Relaxed structures from a DFT study of one Y atom on free-standing monolayer GaS with one S vacancy in the upper face

They can include metastable forms and reference structures, such as a clean host or a free molecule. Learned potentials proposed many of the starting structures, and made any amorphous part.

A slab (Ga32S31Y, net moment 1 μB), relaxed in r2SCAN+rVV10:
64
Lattice="14.3082 0 0 -7.1541 12.3913 0 0 0 19" pbc="T T F"
S 13.72 0.132 6.071
Y 7.508 10.991 7.843
Ga 12.618 0.772 7.882
S 3.305 12.295 7.867
S -5.044 9.032 7.991
S 12.528 3.081 8.097
S 7.148 6.127 8.141
S 5.414 9.304 8.148
S 5.313 3.03 8.223
S 8.915 3.066 8.187
S 10.795 6.044 8.216
S 0.045 6.085 8.229
S 3.603 6.146 8.213
S -1.697 9.226 8.165
S 1.805 9.226 8.183
S -0.102 12.351 8.239
S -3.817 12.31 8.337
S 1.79 2.955 8.373
Ga 3.617 10.36 9.127
Ga 8.925 0.991 9.21
Ga 8.973 7.107 9.187
Ga -1.742 7.155 9.247
Ga 5.413 7.253 9.212
Ga 5.27 0.982 9.316
Ga -0.02 4.02 9.326
Ga 10.755 3.985 9.271
Ga 3.573 4.108 9.338
Ga 7.12 4.084 9.258
Ga 1.816 7.179 9.273
Ga -3.501 10.179 9.27
Ga 0.038 10.26 9.268
Ga 1.796 1.058 9.735
Ga 13.746 0.127 10.046
Ga 8.933 7.207 11.613
Ga 3.641 10.391 11.589
Ga 7.207 10.614 11.603
Ga 8.984 1.024 11.661
Ga 7.134 4.113 11.699
Ga 10.736 4.089 11.711
Ga -1.739 7.202 11.683
Ga 1.838 7.221 11.703
Ga 5.414 7.265 11.653
Ga -3.499 10.287 11.708
Ga 0.042 10.289 11.697
Ga 5.312 0.999 11.755
Ga 0.019 4.096 11.777
Ga 3.572 4.101 11.775
Ga 12.617 1.091 11.924
Ga 1.468 0.745 12.341
S 8.89 9.336 12.605
S 5.474 9.42 12.639
S 7.173 6.2 12.744
S 10.73 6.193 12.715
S 1.888 9.317 12.722
S 0.04 12.378 12.725
S 10.787 0.01 12.809
S 5.377 3.071 12.817
S 8.934 3.075 12.76
S 0.041 6.193 12.788
S 3.643 6.229 12.778
S -1.732 9.238 12.796
S -1.785 3.13 12.929
S 1.782 3.086 12.885
S -3.501 12.273 12.9

A slab (Ga32S31Y, net moment 1 μB), relaxed in r2SCAN+rVV10:
64
Lattice="14.3082 0 0 -7.1541 12.3913 0 0 0 19" pbc="T T F"
S -0.004 0.207 6.633
S -1.828 3.221 6.762
S 1.824 3.216 6.77
S 5.376 3.102 6.937
S 8.928 3.102 6.936
S -0.001 6.236 6.917
S -3.534 12.343 6.867
S 3.525 12.342 6.859
S -0.004 12.379 6.91
S 3.626 6.249 7.006
S 7.152 6.232 7.043
S 10.678 6.251 7.005
S -1.81 9.295 6.983
S 1.806 9.295 6.983
S 5.384 9.321 6.96
S 8.921 9.322 6.961
Ga 1.836 1.132 7.821
Ga 12.46 1.137 7.811
Ga 7.152 10.562 7.807
Ga -0.003 4.13 7.896
Ga 5.361 1.014 7.977
Ga 8.942 1.014 7.975
Ga 3.57 4.137 7.983
Ga 7.152 4.125 8.034
Ga 10.735 4.138 7.98
Ga -1.786 7.228 8.033
Ga 1.783 7.228 8.033
Ga -3.609 10.335 8.049
Ga -0.002 10.332 8.013
Ga 3.606 10.336 8.046
Ga 5.387 7.296 8.111
Ga 8.918 7.296 8.111
Ga 7.147 11.683 9.92
Ga 1.833 0.855 10.281
Ga 12.465 0.863 10.268
Ga -0.001 4.01 10.345
Ga 5.396 0.998 10.419
Ga 8.91 0.998 10.416
Ga 3.537 4.031 10.417
Ga 10.77 4.031 10.414
Ga 0 10.293 10.444
Ga 7.153 4.1 10.468
Ga -1.77 7.161 10.463
Ga 1.769 7.161 10.463
Ga -3.572 10.272 10.506
Ga 3.573 10.274 10.504
Ga 5.357 7.207 10.559
Ga 8.949 7.205 10.559
S 1.746 2.917 11.418
S 12.559 2.916 11.417
S 5.354 3.054 11.507
S 8.952 3.054 11.504
S -0.001 6.059 11.495
S 3.545 6.09 11.521
S 10.762 6.088 11.52
S -1.749 9.236 11.53
S 1.751 9.237 11.529
S -3.539 12.37 11.498
S -0.001 12.356 11.526
S 3.537 12.372 11.494
S 7.153 6.152 11.593
S -5.162 9.165 11.818
S 5.168 9.172 11.813
Y 7.161 10.738 12.367

A slab (Ga32S31Y, net moment 1 μB), relaxed in r2SCAN+rVV10:
64
Lattice="14.3082 0 0 -7.1541 12.3913 0 0 0 19" pbc="T T F"
S -0.009 0.027 6.749
S -3.519 12.343 6.748
S 1.795 3.142 6.796
S 12.492 3.133 6.811
S 3.502 12.345 6.763
S 5.363 3.11 6.895
S 8.924 3.109 6.897
S -0.013 6.184 6.9
S 3.589 6.219 6.924
S 7.142 6.226 6.918
S 10.694 6.215 6.927
S -1.801 9.268 6.884
S 1.775 9.269 6.884
S -0.01 12.373 6.867
S 5.389 9.338 6.982
S 8.892 9.337 6.982
Ga 1.839 1.027 7.766
Ga 12.459 1.018 7.782
Ga 5.344 1.011 7.912
Ga 8.94 1.012 7.917
Ga -0.008 4.096 7.91
Ga 3.555 4.131 7.935
Ga 10.73 4.128 7.94
Ga -0.013 10.305 7.947
Ga 7.143 4.158 7.972
Ga -1.801 7.221 7.973
Ga 1.775 7.222 7.973
Ga 5.37 7.265 8.018
Ga 8.913 7.264 8.019
Ga -3.572 10.34 7.96
Ga 3.545 10.337 7.965
Ga 7.142 10.472 8.095
Ga 1.769 0.716 10.168
Ga 12.505 0.696 10.187
Ga 5.363 1.013 10.352
Ga 8.913 1.013 10.356
Ga -0.009 4.093 10.358
Ga 3.592 4.101 10.38
Ga 10.689 4.1 10.385
Ga 7.142 4.17 10.411
Ga -1.805 7.199 10.409
Ga 1.774 7.197 10.408
Ga -3.578 10.305 10.411
Ga -0.016 10.294 10.388
Ga 3.542 10.298 10.416
Ga 5.373 7.289 10.453
Ga 8.905 7.292 10.454
Ga 7.129 10.91 10.568
S -0.017 12.373 11.44
S 3.611 0 11.451
S 1.742 3.002 11.467
S 12.548 2.982 11.451
S 5.363 3.077 11.455
S 8.92 3.076 11.46
S -0.017 6.134 11.468
S 3.563 6.159 11.473
S 7.14 6.212 11.528
S 10.717 6.16 11.476
S -1.792 9.26 11.481
S 1.755 9.255 11.485
S -5.405 9.38 11.462
S 5.37 9.373 11.465
S 3.504 12.383 11.46
Y 0.003 1.056 12.252

A slab (Ga32S31Y, net moment 1 μB), relaxed in r2SCAN+rVV10:
64
Lattice="14.3082 0 0 -7.1541 12.3913 0 0 0 19" pbc="T T F"
Y 1.629 1.151 6.485
S 6.698 12.164 6.982
S 1.794 3.659 7.062
S 12.513 3.105 7.539
S 8.911 3.113 7.586
S 7.128 6.228 7.602
S 10.686 6.219 7.609
S -0.074 6.272 7.604
S -1.841 9.313 7.647
S 1.726 9.311 7.573
S -3.487 12.323 7.568
S 3.444 12.384 7.566
S 7.101 0.018 7.658
S 5.344 3.1 7.661
S 3.6 6.274 7.652
S -5.376 9.335 7.651
S 5.325 9.282 7.65
Ga 12.512 0.963 8.516
Ga 0.038 4.143 8.543
Ga 10.717 4.135 8.645
Ga 3.499 4.157 8.618
Ga 7.108 10.471 8.611
Ga 8.902 1.056 8.689
Ga 7.161 4.179 8.687
Ga -1.844 7.25 8.702
Ga 8.902 7.248 8.703
Ga 1.75 7.268 8.668
Ga 5.372 7.263 8.745
Ga -0.03 10.325 8.709
Ga 3.507 10.329 8.676
Ga 5.35 1.057 8.768
Ga -3.601 10.305 8.782
Ga 1.861 1.166 9.182
Ga 12.701 0.688 11.002
Ga 0.066 3.997 11.021
Ga 8.955 1.043 11.111
Ga 3.491 4.074 11.096
Ga 10.756 4.074 11.086
Ga 7.173 4.179 11.127
Ga -1.82 7.193 11.12
Ga 1.756 7.214 11.101
Ga 8.888 7.317 11.145
Ga 3.519 10.295 11.117
Ga 7.028 10.911 11.08
Ga 5.34 1.004 11.214
Ga 5.382 7.286 11.159
Ga -0.017 10.298 11.152
Ga -3.579 10.365 11.24
Ga 1.838 0.814 11.542
S 12.595 2.886 11.982
S 5.348 3.13 12.138
S -0.024 6.081 12.094
S 3.555 6.181 12.137
S 5.381 9.392 12.12
S 8.787 9.483 12.093
S 3.59 12.381 12.125
S 8.952 3.105 12.188
S 7.151 6.228 12.24
S 10.697 6.174 12.167
S -1.798 9.238 12.227
S 1.75 9.25 12.222
S 0.034 12.38 12.201
S 1.769 3.065 12.303
S -3.406 12.313 12.515

A slab (Ga32S31Y, net moment 1 μB), relaxed in r2SCAN+rVV10:
64
Lattice="14.3082 0 0 -7.1541 12.3913 0 0 0 19" pbc="T T F"
S 7.237 6.112 6.813
S 3.489 6.165 6.772
S 8.983 3.043 6.949
S 1.755 3.136 6.86
S -3.598 12.359 6.928
S -1.774 3.083 6.976
S 5.347 3.064 6.969
S -3.552 6.183 6.998
S -0.002 6.244 6.973
S 5.351 9.246 7.01
S -1.782 9.308 7.012
S -0.02 12.382 7.023
S 7.116 12.352 7.021
S 8.896 9.286 7.067
S 1.845 9.361 7.115
S 3.608 12.351 7.138
Ga 5.352 7.036 7.837
Ga 1.779 1.08 7.933
Ga 5.307 1.001 8.042
Ga 7.184 4.092 7.977
Ga 10.751 4.095 8.048
Ga -0.001 4.158 8.012
Ga 3.537 4.163 7.954
Ga 1.825 7.232 8.026
Ga 8.923 7.174 8.019
Ga -3.594 10.322 8.047
Ga 8.933 1.018 8.093
Ga -1.783 7.239 8.071
Ga -0.003 10.337 8.123
Ga 12.54 1.062 8.19
Ga 3.682 10.292 8.24
Ga 7.1 10.332 8.165
Ga 5.554 7.085 10.226
Ga 1.557 1.215 10.337
Ga 7.177 4.054 10.419
Ga 3.593 4.254 10.403
Ga 6.608 9.295 10.362
Ga 5.253 1.026 10.492
Ga 8.902 1.074 10.514
Ga 10.773 4.077 10.491
Ga 0.008 4.221 10.46
Ga 8.954 7.052 10.464
Ga -1.763 7.256 10.506
Ga 1.879 7.306 10.468
Ga -3.607 10.297 10.481
Ga 12.823 0.989 10.641
Ga -0.002 10.365 10.558
Ga 3.691 10.494 10.738
S 5.319 3.108 11.487
S 1.821 3.204 11.503
S 7.173 6.055 11.537
S 0.07 6.274 11.546
S 3.723 6.335 11.487
S 8.885 9.201 11.54
S 7.062 0.048 11.596
S 10.702 0.199 11.611
S -1.717 3.15 11.576
S 8.943 3.116 11.577
S -3.532 6.164 11.563
S -1.821 9.315 11.606
S 1.829 9.347 11.608
S -3.819 12.355 11.586
Y -6.619 11.576 12.057
S 5.524 10.107 12.228

A slab (Ga32S31Y, net moment 1 μB), relaxed in r2SCAN+rVV10:
64
Lattice="14.3082 0 0 -7.1541 12.3913 0 0 0 19" pbc="T T F"
S 6.919 11.983 6.686
S -5.197 9.13 7.096
S 5.195 9.097 7.145
S -3.242 12.231 7.114
S 1.757 3.309 7.306
S 7.167 6.14 7.346
S 5.367 3.075 7.444
S -3.497 6.07 7.412
S 3.564 6.126 7.392
S -1.698 9.207 7.379
S 1.794 9.261 7.397
S 0.122 12.387 7.431
S -1.723 2.996 7.512
S 8.993 3.059 7.462
S 0.002 6.149 7.48
S 3.635 12.389 7.497
Y 1.669 0.824 7.932
Ga 7.135 10.022 7.993
Ga 12.809 0.784 8.324
Ga -3.524 10.256 8.305
Ga 5.349 7.173 8.4
Ga 8.995 7.174 8.356
Ga 3.615 10.266 8.427
Ga 5.427 0.983 8.455
Ga 3.564 4.1 8.521
Ga 7.181 4.114 8.475
Ga -1.771 7.187 8.502
Ga 1.813 7.2 8.483
Ga 0.04 10.309 8.477
Ga 9.008 1.02 8.569
Ga 10.784 4.047 8.558
Ga -0.003 4.105 8.597
Ga -0.128 0.268 10.362
Ga 7.152 10.257 10.422
Ga 2.053 1.371 10.794
Ga 5.374 7.277 10.833
Ga 8.936 7.288 10.791
Ga -3.607 10.396 10.765
Ga 5.354 1.027 10.897
Ga 7.15 4.17 10.907
Ga -1.801 7.273 10.922
Ga 1.812 7.276 10.919
Ga 0.013 10.357 10.909
Ga 3.625 10.367 10.877
Ga 8.917 1.088 10.995
Ga 3.562 4.199 10.963
Ga 10.699 4.197 11.002
Ga 0.008 4.176 11.066
Ga 12.526 1.204 11.676
S 8.869 9.395 11.743
S 5.478 9.376 11.819
S 7.165 6.261 11.912
S -1.84 9.369 11.915
S 3.551 0.013 11.959
S 7.131 0.017 12.013
S 5.364 3.111 11.956
S -3.631 6.3 11.977
S 0.009 6.297 12.023
S 3.618 6.281 11.996
S 1.824 9.346 11.972
S 8.909 3.154 12.056
S 3.488 12.388 12.13
S 1.818 3.216 12.175
S -1.847 3.38 12.314
